Relaxed structures: HfNCl on PtTeS

In the stack, the two sheets are strained by up to about 3% to share a cell.

The stack (Cl26Hf26N26Pt12S12Te12), relaxed in r2SCAN+rVV10:
114
Lattice="12.9306 0 0 -6.4653 11.1983 0 0 0 26.2048" pbc="T T F"
Te 4.31 -0.001 6.986
Te 10.776 -0.001 6.987
Te 1.077 1.867 6.987
Te 7.544 1.866 6.985
Te -2.154 3.734 6.985
Te 4.308 3.732 6.985
Te 1.076 5.6 6.984
Te 7.542 5.601 6.986
Te -2.154 7.467 6.985
Te 4.31 7.465 6.986
Te -5.387 9.332 6.988
Te 1.079 9.33 6.985
Pt 0.001 0 8.449
Pt 3.232 1.865 8.448
Pt 9.699 1.867 8.445
Pt 0 3.733 8.448
Pt 6.464 3.733 8.443
Pt -3.233 5.601 8.445
Pt 3.232 5.599 8.446
Pt 0 7.466 8.448
Pt 6.465 7.466 8.448
Pt -3.233 9.332 8.449
Pt 3.234 9.331 8.448
Pt 0.001 11.197 8.444
S 8.627 0.001 9.66
S -1.073 1.872 9.667
S 5.39 1.858 9.656
S 2.154 3.731 9.669
S 8.619 3.739 9.653
S -1.08 5.604 9.669
S 5.378 5.597 9.661
S 2.156 7.463 9.671
S 8.616 7.467 9.667
S -1.072 9.329 9.668
S 5.388 9.335 9.671
S -4.311 11.195 9.671
Cl 11.248 0.738 13.008
Cl 1.801 1.608 13.004
Cl 5.283 2.476 13.021
Cl 8.766 3.323 13.024
Cl -0.681 4.185 13.006
Cl 2.801 5.054 13.006
Cl 6.286 5.916 13.014
Cl -3.167 6.772 13.008
Cl 0.306 7.634 13.002
Cl 3.79 8.496 13.003
Cl 7.274 9.357 13.001
Cl -2.181 10.224 13.007
Cl 1.296 11.082 13.016
Hf 5.781 0.457 14.803
Hf 9.262 1.319 14.803
Hf -0.187 2.18 14.8
Hf 3.294 3.042 14.801
Hf 6.775 3.903 14.804
Hf -2.674 4.764 14.802
Hf 0.807 5.626 14.8
Hf 4.288 6.487 14.8
Hf 7.77 7.348 14.8
Hf -1.679 8.209 14.8
Hf 1.801 9.071 14.8
Hf 5.283 9.933 14.799
Hf -4.166 10.794 14.799
N 0.31 0.17 15.243
N 3.79 1.032 15.244
N 7.272 1.892 15.246
N 10.755 2.754 15.245
N 1.305 3.616 15.244
N 4.785 4.479 15.245
N 8.268 5.339 15.245
N -1.181 6.199 15.244
N 2.298 7.061 15.244
N 5.78 7.923 15.244
N -3.668 8.784 15.243
N -0.188 9.644 15.244
N 3.294 10.506 15.244
N 5.78 0.457 16.955
N 9.262 1.319 16.955
N -0.187 2.18 16.954
N 3.294 3.041 16.954
N 6.776 3.903 16.955
N -2.674 4.764 16.954
N 0.808 5.626 16.954
N 4.288 6.487 16.954
N 7.77 7.348 16.955
N -1.68 8.21 16.954
N 1.802 9.071 16.954
N 5.283 9.933 16.954
N -4.166 10.793 16.954
Hf 0.31 0.17 17.393
Hf 3.791 1.031 17.393
Hf 7.273 1.893 17.394
Hf 10.755 2.754 17.393
Hf 1.305 3.616 17.393
Hf 4.786 4.477 17.393
Hf 8.268 5.339 17.393
Hf -1.182 6.2 17.393
Hf 2.299 7.061 17.393
Hf 5.781 7.923 17.393
Hf -3.669 8.784 17.393
Hf -0.188 9.645 17.393
Hf 3.294 10.506 17.393
Cl 11.252 0.744 19.194
Cl 1.802 1.605 19.193
Cl 5.284 2.469 19.194
Cl 8.765 3.33 19.194
Cl -0.683 4.191 19.193
Cl 2.797 5.049 19.194
Cl 6.278 5.912 19.194
Cl -3.172 6.777 19.193
Cl 0.309 7.634 19.193
Cl 3.791 8.496 19.194
Cl 7.272 9.357 19.194
Cl -2.176 10.22 19.193
Cl 1.303 11.082 19.194
